Crystal record: MgSnAs2 (Cm)

MgSnAs2 was built from HgSnAs2 (I-42d; itself a constructed crystal) by rearranging the Sn and Hg atoms into a pattern of space group R3m, then replacing Hg by Mg.

How was it computed?
r2SCAN: meta-GGA DFT (VASP), gave the structure
PBEsol: plane-wave DFT (VASP), relaxed for itself
PET-MAD-S 1.6: machine-learned potential, relaxed for itself

Computing times, on virtual CPUs of a shared Intel Xeon server
Method | k-points | One run
r2SCAN (VASP) | 10×10×5 | not given
r2SCAN (GPAW) | 10×10×5 | 6.7 min on 8 CPUs
PBEsol (VASP) | 10×10×5 | not given
MS-B86bl (VASP) | 10×10×5 | not given
HSE06 (VASP) | 8×8×4 | not given
HSEsol (VASP) | 8×8×4 | not given
PET-MAD-S 1.6 | n/a | under 1 s on 1 CPU
One run is the wall time to compute the 4-atom cell from scratch, at fixed geometry with those k-points, plus any analysis of its bands, orbitals and charges, which differs between methods. HSE06 (VASP) takes its exact exchange from every second k-point along each axis. HSEsol (VASP) takes its exact exchange from every second k-point along each axis.

To within 0.02 Å, the relaxed crystal has the higher symmetry R3m. In a test of crystals so near a higher symmetry, about one in twenty had stopped over 1 meV per atom short of its minimum. The density of states is a broadened average over interpolated bands, and can be 20% or more from the value at the Fermi level itself.

Where are the atoms?
The crystal is monoclinic (Cm). Its primitive cell in JSON:
{"lattice_angstrom": [[-3.0302, -0.0001, 3.0302], [0.0001, 3.0302, 3.0302], [-3.0122, 3.0122, -6.0424]], "species": ["As", "As", "Sn", "Mg"], "fractional": [[0.8791, 0.8781, 0.6364], [0.3706, 0.3696, 0.1105], [0.4916, 0.4907, 0.4741], [0.0097, 0.0087, 0.0279]]}

What does the calculation predict?
Property | r2SCAN | PBEsol | PET-MAD-S 1.6
Formation energy (eV/atom) | −0.359 | −0.214 | −0.358
Volume per atom (Å³) | 27.70 | 27.58 | 27.89
Bulk modulus (GPa) | n/a | n/a | 47
Density of states at E_F (states/eV per atom) | 0.06 | 0.10 | n/a

It has no band gap in r2SCAN, and the states at the Fermi level are mainly As p. It has none in HSE06 or HSEsol either.

What is known of its stability?
At 0 K, PET-MAD-S 1.6 finds no imaginary vibration in a supercell of 16 atoms.